Relaxed structures: P6/mmm BaAg5(0001) on P3121 AlAsO4(0001)

3 cells of BaAg5(0001) on 4 of AlAsO4(0001), with [01-10] along [11-20]; the film is strained by −1.7% and −1.7% in the plane and +1.8% along its normal. The learned potential PET-MAD placed the film on the substrate, for up to three pairs of terminations. DFT then relaxed up to 6 Å on each side of the interface, with the rest of the substrate held and the rest of the film rigid, and the same atoms of each slab alone.

The interface (45 Ag, 20 Al, 20 As, 9 Ba and 80 O atoms), relaxed in r2SCAN+rVV10:
174
Lattice="9.917 0 0 -4.9585 8.5884 0 0 0 44.8" pbc="T T F"
O 3.494 8.471 6.657
O 1.293 5.022 6.936
O -2.058 8.518 6.93
Al 4.256 1.014 7.136
O -1.445 3.901 7.054
O 5.782 4.18 7.099
O 5.675 0.034 7.369
Al -2.66 5.194 7.439
As 7.442 0.261 7.836
As 0.023 4.566 7.801
O 3.868 2.511 8.014
O -3.512 6.684 8.143
As 4.735 3.927 8.426
As -2.834 8.201 8.452
O -1.172 5.628 8.627
O 7.306 1.677 8.7
O 1.161 0.906 8.84
O 3.72 5.197 8.79
O 0.611 3.686 9.159
O 2.937 7.861 9.224
O -1.623 8.152 9.598
O 5.757 3.74 9.708
Al 1.283 2.336 10.003
Al 3.776 6.564 9.998
Al 6.499 2.178 10.13
Al -1.051 6.541 10.129
O 2.931 2.506 10.662
O 0.546 6.844 10.67
O 5.448 6.797 10.652
O 7.91 2.769 10.884
O 5.39 1.583 11.396
O 0.441 1.688 11.405
O 2.933 5.977 11.432
O -2.026 5.998 11.472
As -1.114 1.929 11.992
As 3.845 1.929 11.992
As -3.593 6.223 11.992
As 1.366 6.223 11.992
O 3.237 0.441 12.485
O 8.195 0.441 12.485
O 0.758 4.735 12.485
O 5.716 4.735 12.485
O -1.241 2.978 13.306
O 3.717 2.978 13.306
O -3.72 7.272 13.306
O 1.238 7.272 13.306
Al 2.241 0 13.86
Al 7.199 0 13.86
Al -0.239 4.294 13.86
Al 4.72 4.294 13.86
O 1.238 1.317 14.414
O 6.197 1.317 14.414
O -1.241 5.611 14.414
O 3.717 5.611 14.414
O 0.758 3.853 15.235
O 5.716 3.853 15.235
O -1.722 8.147 15.235
O 3.237 8.147 15.235
As 1.366 2.365 15.728
As 6.324 2.365 15.728
As -1.114 6.66 15.728
As 3.845 6.66 15.728
O 2.958 2.583 16.221
O 7.917 2.583 16.221
O 0.479 6.877 16.221
O 5.437 6.877 16.221
O 0.521 1.73 17.042
O 5.48 1.73 17.042
O -1.958 6.025 17.042
O 3 6.025 17.042
Al -1.12 1.94 17.596
Al 3.838 1.94 17.596
Al -3.6 6.235 17.596
Al 1.359 6.235 17.596
O 3.199 0.414 18.149
O 8.158 0.414 18.149
O 0.72 4.708 18.149
O 5.679 4.708 18.149
O -1.236 3.024 18.971
O 3.722 3.024 18.971
O -3.716 7.318 18.971
O 1.243 7.318 18.971
As 4.702 4.288 19.433
As -0.249 4.29 19.456
As -2.724 8.576 19.462
As 2.232 8.584 19.465
O 3.705 5.569 19.797
O 1.233 1.213 20.02
O 6.163 1.206 20.015
O -1.115 5.617 20.018
O 5.682 3.887 20.737
O 0.685 3.848 20.768
O 3.21 8.127 20.751
O -1.743 8.188 20.776
Al 3.773 6.551 21.23
Al 1.362 2.359 21.341
Al 6.325 2.374 21.325
Al -0.927 6.761 21.342
O 8.039 2.448 21.711
O 3.004 2.78 21.731
O 5.461 6.599 21.721
O 0.557 7.142 22.223
O 2.812 5.668 22.376
O -1.895 6.13 22.718
O 5.395 2.078 22.82
O 0.553 1.749 22.869
As -3.578 6.369 23.124
As 8.708 1.922 23.186
As 3.767 2.486 23.206
As 1.414 6.024 23.222
O 0.351 4.737 23.521
O 8.133 0.472 23.693
O 3.147 0.972 23.72
O -3.866 7.726 24.086
O 6.337 5.064 24.17
O -1.545 3.175 24.268
Al -1.398 4.971 24.302
Al 1.486 0.844 24.447
O 3.547 3.615 24.386
O 1.856 6.584 24.729
Ba 5.843 0.344 24.96
Ba 1.659 4.273 26.242
Ag -1.093 6.404 26.498
Ba 5.604 6.439 26.498
Ag 0.041 1.32 26.653
Ag 2.845 0.762 26.798
Ag 4.983 3.087 26.805
Ag 7.868 3.508 26.811
Ag 6.557 1.017 28.029
Ag 1.414 6.71 28.846
Ag -1.04 7.969 28.901
Ag -0.988 2.302 29.046
Ag -1.037 5.129 28.995
Ag 3.798 5.091 28.993
Ag 3.81 8.063 28.957
Ag 1.382 0.754 29.13
Ag 3.831 2.224 29.067
Ag 6.348 3.757 29.107
Ba 1.418 3.688 31.154
Ba -3.55 6.545 31.172
Ag -1.851 3.697 31.347
Ag -0.232 6.573 31.294
Ag 3.051 6.579 31.294
Ag -0.27 0.816 31.362
Ag 3.094 0.795 31.353
Ba 6.367 0.836 31.391
Ag 4.689 3.681 31.352
Ag 1.416 0.82 33.643
Ag -1.063 2.252 33.643
Ag 3.896 2.252 33.643
Ag 6.375 3.683 33.643
Ag -1.063 5.114 33.643
Ag 3.895 5.114 33.643
Ag 1.416 6.546 33.643
Ag -1.063 7.977 33.643
Ag 3.896 7.977 33.643
Ag -0.236 0.826 35.921
Ag 3.071 0.823 35.924
Ag -1.887 3.685 35.924
Ag 4.722 3.689 35.921
Ag 3.072 6.548 35.924
Ag -0.236 6.551 35.921
Ba 6.373 0.82 36.041
Ba 1.415 3.683 36.041
Ba -3.544 6.546 36.041
Ag 1.411 0.823 38.199
Ag -1.069 2.253 38.198
Ag 3.891 2.256 38.199
Ag 6.37 3.686 38.199
Ag -1.068 5.119 38.199
Ag 3.889 5.115 38.198
Ag 1.411 6.548 38.199
Ag -1.069 7.978 38.198
Ag 3.891 7.982 38.199

The strained slab of P6/mmm BaAg5(0001) alone (45 Ag and 9 Ba atoms), relaxed in r2SCAN+rVV10:
54
Lattice="9.917 0 0 -4.9585 8.5884 0 0 0 26.88" pbc="T T F"
Ba 6.481 0.734 6.734
Ba 1.484 3.811 8.428
Ba -3.615 6.585 8.433
Ag 3.507 0.868 8.522
Ag -0.529 0.995 8.525
Ag 5.003 3.277 8.524
Ag 7.825 3.345 8.535
Ag -0.129 6.965 8.525
Ag 6.369 0.895 9.888
Ag 1.423 0.863 10.671
Ag -1.046 5.172 10.663
Ag 3.919 5.16 10.736
Ag 1.461 6.622 10.772
Ag 3.868 8.026 10.793
Ag -1.05 2.313 10.914
Ag 3.892 2.307 10.905
Ag 6.392 3.765 10.898
Ag -1.072 8.023 10.908
Ba 1.421 3.734 13.021
Ba -3.526 6.595 13.024
Ag -0.184 0.848 13.125
Ag 3.027 0.884 13.15
Ag -0.217 6.559 13.122
Ag 3.09 6.579 13.112
Ba 6.386 0.87 13.182
Ag -1.855 3.765 13.154
Ag 4.715 3.751 13.157
Ag 1.431 0.874 15.448
Ag -1.048 2.305 15.448
Ag 3.91 2.305 15.448
Ag 6.39 3.737 15.448
Ag -1.048 5.168 15.448
Ag 3.91 5.168 15.448
Ag 1.431 6.6 15.448
Ag -1.048 8.031 15.448
Ag 3.91 8.031 15.448
Ag -0.221 0.88 17.727
Ag 3.086 0.876 17.729
Ag -1.872 3.739 17.729
Ag 4.737 3.743 17.727
Ag -0.221 6.605 17.727
Ag 3.086 6.602 17.729
Ba 6.388 0.874 17.847
Ba 1.43 3.737 17.847
Ba -3.529 6.6 17.847
Ag 1.426 0.877 20.004
Ag -1.055 2.306 20.003
Ag 3.906 2.31 20.005
Ag 6.384 3.739 20.004
Ag -1.053 5.173 20.005
Ag 3.904 5.169 20.003
Ag 1.426 6.602 20.004
Ag -1.055 8.032 20.003
Ag 3.906 8.035 20.005

The interface (45 Ag, 20 Al, 20 As, 9 Ba and 80 O atoms), relaxed in r2SCAN+rVV10:
174
Lattice="9.917 0 0 -4.9585 8.5884 0 0 0 44.8" pbc="T T F"
O 3.494 8.471 6.734
O 1.293 5.022 7.014
O -2.058 8.518 7.008
O -1.445 3.901 7.132
Al 4.256 1.014 7.214
O 5.782 4.18 7.176
O 5.675 0.034 7.447
Al -2.66 5.194 7.516
As 7.442 0.261 7.914
As 0.023 4.566 7.879
O 3.868 2.511 8.092
O -3.512 6.684 8.222
As 4.735 3.927 8.504
As -2.834 8.201 8.53
O -1.172 5.628 8.705
O 7.306 1.677 8.778
O 1.161 0.906 8.918
O 3.72 5.197 8.868
O 0.611 3.686 9.237
O 2.937 7.861 9.302
O -1.623 8.152 9.676
O 5.757 3.74 9.786
Al 1.283 2.336 10.081
Al 3.776 6.564 10.076
Al 6.499 2.178 10.208
Al -1.051 6.541 10.207
O 2.931 2.506 10.741
O 0.546 6.844 10.748
O 5.448 6.797 10.729
O 7.91 2.769 10.962
O 5.39 1.583 11.474
O 0.441 1.688 11.483
O 2.933 5.977 11.51
O -2.026 5.998 11.55
As -1.114 1.929 12.07
As 3.845 1.929 12.07
As -3.593 6.223 12.07
As 1.366 6.223 12.07
O 3.237 0.441 12.563
O 8.195 0.441 12.563
O 0.758 4.735 12.563
O 5.716 4.735 12.563
O -1.241 2.978 13.384
O 3.717 2.978 13.384
O -3.72 7.272 13.384
O 1.238 7.272 13.384
Al 2.241 0 13.938
Al 7.199 0 13.938
Al -0.239 4.294 13.938
Al 4.72 4.294 13.938
O 1.238 1.317 14.492
O 6.197 1.317 14.492
O -1.241 5.611 14.492
O 3.717 5.611 14.492
O 0.758 3.853 15.313
O 5.716 3.853 15.313
O -1.722 8.147 15.313
O 3.237 8.147 15.313
As 1.366 2.365 15.806
As 6.324 2.365 15.806
As -1.114 6.66 15.806
As 3.845 6.66 15.806
O 2.958 2.583 16.299
O 7.917 2.583 16.299
O 0.479 6.877 16.299
O 5.437 6.877 16.299
O 0.521 1.73 17.12
O 5.48 1.73 17.12
O -1.958 6.025 17.12
O 3 6.025 17.12
Al -1.12 1.94 17.674
Al 3.838 1.94 17.674
Al -3.6 6.235 17.674
Al 1.359 6.235 17.674
O 3.199 0.414 18.227
O 8.158 0.414 18.227
O 0.72 4.708 18.227
O 5.679 4.708 18.227
O -1.236 3.024 19.049
O 3.722 3.024 19.049
O -3.716 7.318 19.049
O 1.243 7.318 19.049
As 2.216 0.005 19.527
As -0.241 4.286 19.537
As 4.708 4.283 19.532
As 2.247 8.565 19.54
O 6.171 1.204 20.009
O 3.665 5.501 19.999
O 1.23 1.245 20.075
O -1.12 5.609 20.087
O 0.706 3.853 20.846
O 5.725 3.86 20.8
O 3.216 8.101 20.827
O -1.772 8.212 20.844
Al 6.343 2.32 21.343
Al 1.413 2.375 21.411
Al 3.7 6.526 21.419
Al -0.908 6.801 21.365
O 8.065 2.362 21.724
O 5.419 6.546 21.817
O 3.045 2.731 21.869
O 0.589 7.21 22.158
O 5.469 1.868 22.785
O 2.806 5.859 22.759
O -1.875 6.202 22.757
O 0.556 1.721 22.897
As 8.689 1.796 23.192
As -3.563 6.378 23.178
As 3.921 2.329 23.27
As 1.297 6.263 23.398
O 0.275 4.908 23.548
O 8.228 0.352 23.795
O 3.149 0.926 23.86
Al -1.473 4.842 24.124
O 6.466 4.952 24.069
O -3.808 7.735 24.122
O -1.508 3.062 24.272
Al 1.46 0.895 24.404
O 3.904 3.525 24.414
O 1.476 6.934 24.912
Ag 7.392 0.89 26.14
Ag -0.329 8.025 26.222
Ag 2.387 3.325 26.257
Ag 5.075 4.899 26.257
Ag 0.069 2.021 26.386
Ag 5.075 7.91 26.416
Ag 4.928 2.154 26.51
Ag -0.295 4.81 26.458
Ag -2.514 6.356 26.501
Ba 2.352 6.455 27.341
Ba 2.348 0.747 28.549
Ag 5.787 0.539 28.577
Ag 8.823 0.604 28.608
Ba 7.338 3.572 28.555
Ag 3.93 3.759 28.608
Ag 5.524 6.395 28.646
Ag 0.839 3.709 28.664
Ag -0.735 6.518 28.669
Ag 7.303 0.732 30.932
Ag -0.125 2.155 30.879
Ag 4.834 2.167 30.855
Ag -0.129 5.023 30.932
Ag -2.607 6.461 30.879
Ag 4.816 7.888 30.915
Ag 2.369 3.596 30.954
Ag 4.83 5.026 30.951
Ag -0.127 7.923 30.951
Ba 2.355 0.747 33.232
Ag 5.661 0.747 33.232
Ag 8.967 0.747 33.232
Ag 0.703 3.61 33.232
Ag 4.008 3.61 33.232
Ba 7.314 3.61 33.232
Ag -0.95 6.473 33.232
Ba 2.355 6.473 33.232
Ag 5.661 6.473 33.232
Ag 7.315 0.753 35.534
Ag -0.119 2.174 35.536
Ag 4.835 2.18 35.533
Ag 2.357 3.615 35.534
Ag -0.123 5.042 35.533
Ag 4.84 5.037 35.536
Ag -2.602 6.478 35.534
Ag -0.119 7.9 35.536
Ag 4.835 7.905 35.533
Ag 8.96 0.747 37.833
Ag 5.657 0.76 37.82
Ag 0.699 3.623 37.82
Ag 4.001 3.61 37.833
Ag -0.957 6.472 37.833
Ag 5.657 6.485 37.82
Ba 2.35 0.752 38.174
Ba 7.308 3.614 38.174
Ba 2.35 6.477 38.174

The strained slab of P6/mmm BaAg5(0001) alone (45 Ag and 9 Ba atoms), relaxed in r2SCAN+rVV10:
54
Lattice="9.917 0 0 -4.9585 8.5884 0 0 0 25.6" pbc="T T F"
Ag 7.292 0.718 6.892
Ag -0.146 2.15 6.889
Ag 4.813 2.15 6.892
Ag 2.334 3.581 6.892
Ag -0.145 5.012 6.892
Ag 4.813 5.012 6.889
Ag -2.625 6.444 6.892
Ag -0.146 7.875 6.889
Ag 4.813 7.875 6.892
Ba 2.334 0.718 8.942
Ba 7.293 3.581 8.942
Ba 2.334 6.444 8.942
Ag 5.637 0.714 9.175
Ag 8.947 0.721 9.175
Ag 0.679 3.577 9.175
Ag 3.989 3.584 9.175
Ag -0.97 6.447 9.175
Ag 5.637 6.44 9.175
Ag 7.294 0.718 11.45
Ag -0.144 2.149 11.447
Ag 4.815 2.149 11.45
Ag 2.336 3.581 11.45
Ag -0.143 5.012 11.45
Ag 4.815 5.012 11.447
Ag -2.623 6.443 11.45
Ag -0.144 7.875 11.447
Ag 4.815 7.875 11.45
Ba 2.338 0.717 13.768
Ag 5.644 0.717 13.768
Ag 8.949 0.717 13.768
Ag 0.685 3.579 13.768
Ag 3.991 3.579 13.768
Ba 7.296 3.579 13.768
Ag -0.968 6.442 13.768
Ba 2.338 6.442 13.768
Ag 5.644 6.442 13.768
Ag 7.298 0.722 16.071
Ag -0.136 2.143 16.072
Ag 4.818 2.149 16.07
Ag 2.339 3.585 16.071
Ag -0.141 5.012 16.07
Ag 4.822 5.006 16.072
Ag -2.619 6.448 16.071
Ag -0.136 7.869 16.072
Ag 4.818 7.875 16.07
Ag 5.64 0.729 18.357
Ag 8.942 0.716 18.37
Ag 0.682 3.592 18.357
Ag 3.984 3.579 18.37
Ag -0.975 6.442 18.37
Ag 5.64 6.455 18.357
Ba 2.332 0.721 18.711
Ba 7.291 3.584 18.711
Ba 2.332 6.447 18.711
